Relaxed point defects in Cs2Cd3S4 (Ibam)

Each is one defect in a periodic cell, named by the atoms that it adds and removes. Nearby atoms may have rearranged, and its site needn't be the most stable one. Unless it was free, the lattice is the bulk crystal's, which may come from another functional.

One Cd vacancy (Cd23Cs16S32), relaxed in r2SCAN+rVV10:
71
Lattice="12.3014 0 0 12.3014 0 14.1645 3.0754 -11.9215 -7.0822" pbc="T T T"
S 10.807 -10.448 -5.022
S 16.138 -11.188 -4.791
Cd 9.221 -8.892 -3.625
Cd 6.158 -6.455 -3.591
Cd 12.286 -6.504 -3.554
Cd 12.5 -11.63 -3.43
Cd 15.108 -9.182 -3.367
S 7.581 -10.465 -2.323
S 4.405 -7.529 -2.171
S 10.464 -7.332 -2.056
S 7.424 -4.651 -2.066
S 13.619 -4.716 -2.069
S 13.697 -10.343 -1.711
Cs 1.643 -1.63 -0.181
Cs 4.446 -4.477 -0.085
Cs 10.695 -10.383 -0.013
Cs 16.854 -10.449 -0.007
Cs 7.486 -7.587 -0.048
Cs 10.63 -4.428 -0.019
Cs 7.62 -1.53 -0.033
Cs 13.666 -7.479 0.111
S 7.451 -4.608 1.94
S 10.566 -7.266 2.035
S 16.667 -7.278 2.037
S 20.008 -10.421 2.099
S 13.624 -4.418 2.063
S 4.57 -1.473 2.06
S 13.859 -10.441 2.194
S 11.54 -0.734 2.291
Cd 21.562 -8.851 3.517
Cd 18.469 -6.392 3.51
Cd 12.302 -6.195 3.52
Cd 9.219 -5.466 3.491
Cd 15.393 -5.417 3.529
Cd 6.156 -3.029 3.457
Cd 6.151 0 3.464
Cd 18.455 -11.875 3.561
Cd 15.371 -8.835 3.565
Cd 12.57 -2.739 3.715
Cd 15.179 -0.292 3.652
S 7.796 -1.457 4.759
S 10.972 -4.393 4.912
S 23.015 -10.457 4.974
S 16.891 -10.408 5.031
S 20.255 -7.271 5.016
S 14.06 -7.206 5.014
S 17.214 -4.59 5.026
S 13.981 -1.578 5.371
Cs 26.035 -10.291 6.901
Cs 20.058 -10.392 7.05
Cs 23.232 -7.445 6.997
Cs 20.192 -4.335 7.034
Cs 17.048 -7.494 7.063
Cs 10.825 -1.472 7.075
Cs 16.983 -1.538 7.069
Cs 14.012 -4.443 7.194
S 20.227 -7.314 9.022
S 14.054 -7.504 9.145
S 17.112 -4.655 9.118
S 23.313 -4.643 9.12
S 19.972 -1.501 9.181
S 13.819 -1.481 9.276
Cd 15.377 -5.727 10.602
Cd 21.511 -5.53 10.592
Cd 12.307 -3.087 10.647
Cd 18.417 -3.07 10.599
Cd 18.452 0 10.577
Cd 21.524 -0.046 10.643
Cd 12.301 0 10.685
S 16.965 -1.465 12.056
S 23.088 -1.513 12.113
